Relaxed surfaces of ZrB (Fm-3m)

Miller indices refer to the conventional cell with roughly a = 4.9 Å. A slab's termination, or an adsorbate's site, needn't be the most stable one. Unless it was free, the lattice is the bulk crystal's, which may come from another functional.

A (100) slab (3 B and 3 Zr atoms), relaxed in r2SCAN:
6
Lattice="3.4733 0 0 0 3.4733 0 0 0 19.912" pbc="T T F"
Zr 0 0 7.537
B 1.737 1.737 7.528
B 0 0 9.956
Zr 1.737 1.737 9.956
Zr 0 0 12.375
B 1.737 1.737 12.384

A (100) slab with H added as an adsorbate (12 B, 1 H and 12 Zr atoms), relaxed in r2SCAN with the first 16 atoms held:
25
Lattice="6.9466 0 0 0 6.9466 0 0 0 19.912" pbc="T T F"
Zr 0 0 6.287
Zr 3.473 0 6.287
B 1.737 1.737 6.278
B 5.21 1.737 6.278
Zr 0 3.473 6.287
Zr 3.473 3.473 6.287
B 1.737 5.21 6.278
B 5.21 5.21 6.278
B 0 0 8.706
B 3.473 0 8.706
Zr 1.737 1.737 8.706
Zr 5.21 1.737 8.706
B 0 3.473 8.706
B 3.473 3.473 8.706
Zr 1.737 5.21 8.706
Zr 5.21 5.21 8.706
B 5.185 1.737 11.124
Zr 3.491 3.496 11.114
Zr 6.939 3.475 11.109
B 1.725 5.21 11.135
B 5.205 5.21 11.122
Zr 3.491 6.924 11.114
Zr 6.939 6.945 11.109
B 1.696 1.737 11.192
H 0.94 1.737 12.216

A (100) slab with H added as an adsorbate (12 B, 1 H and 12 Zr atoms), relaxed in r2SCAN with the first 16 atoms held:
25
Lattice="6.9466 0 0 0 6.9466 0 0 0 19.912" pbc="T T F"
Zr 0 0 6.287
Zr 3.473 0 6.287
B 1.737 1.737 6.278
B 5.21 1.737 6.278
Zr 0 3.473 6.287
Zr 3.473 3.473 6.287
B 1.737 5.21 6.278
B 5.21 5.21 6.278
B 0 0 8.706
B 3.473 0 8.706
Zr 1.737 1.737 8.706
Zr 5.21 1.737 8.706
B 0 3.473 8.706
B 3.473 3.473 8.706
Zr 1.737 5.21 8.706
Zr 5.21 5.21 8.706
B 5.196 1.73 11.128
Zr 3.494 3.494 11.11
Zr 6.927 3.49 11.114
B 1.73 5.196 11.128
B 5.206 5.206 11.111
Zr 3.49 6.927 11.114
Zr 6.942 6.942 11.108
B 1.708 1.708 11.159
H 1.354 1.354 12.318

A (100) slab with H added as an adsorbate (12 B, 1 H and 12 Zr atoms), relaxed in r2SCAN with the first 16 atoms held:
25
Lattice="6.9466 0 0 0 6.9466 0 0 0 19.912" pbc="T T F"
Zr 0 0 6.287
Zr 3.473 0 6.287
B 1.737 1.737 6.278
B 5.21 1.737 6.278
Zr 0 3.473 6.287
Zr 3.473 3.473 6.287
B 1.737 5.21 6.278
B 5.21 5.21 6.278
B 0 0 8.706
B 3.473 0 8.706
Zr 1.737 1.737 8.706
Zr 5.21 1.737 8.706
B 0 3.473 8.706
B 3.473 3.473 8.706
Zr 1.737 5.21 8.706
Zr 5.21 5.21 8.706
B 1.737 1.737 11.13
B 5.21 1.737 11.127
Zr 3.489 3.489 11.112
Zr 6.931 3.489 11.112
B 1.737 5.21 11.127
B 5.21 5.21 11.103
Zr 3.489 6.931 11.112
Zr 6.931 6.931 11.112
H 1.737 1.737 12.385
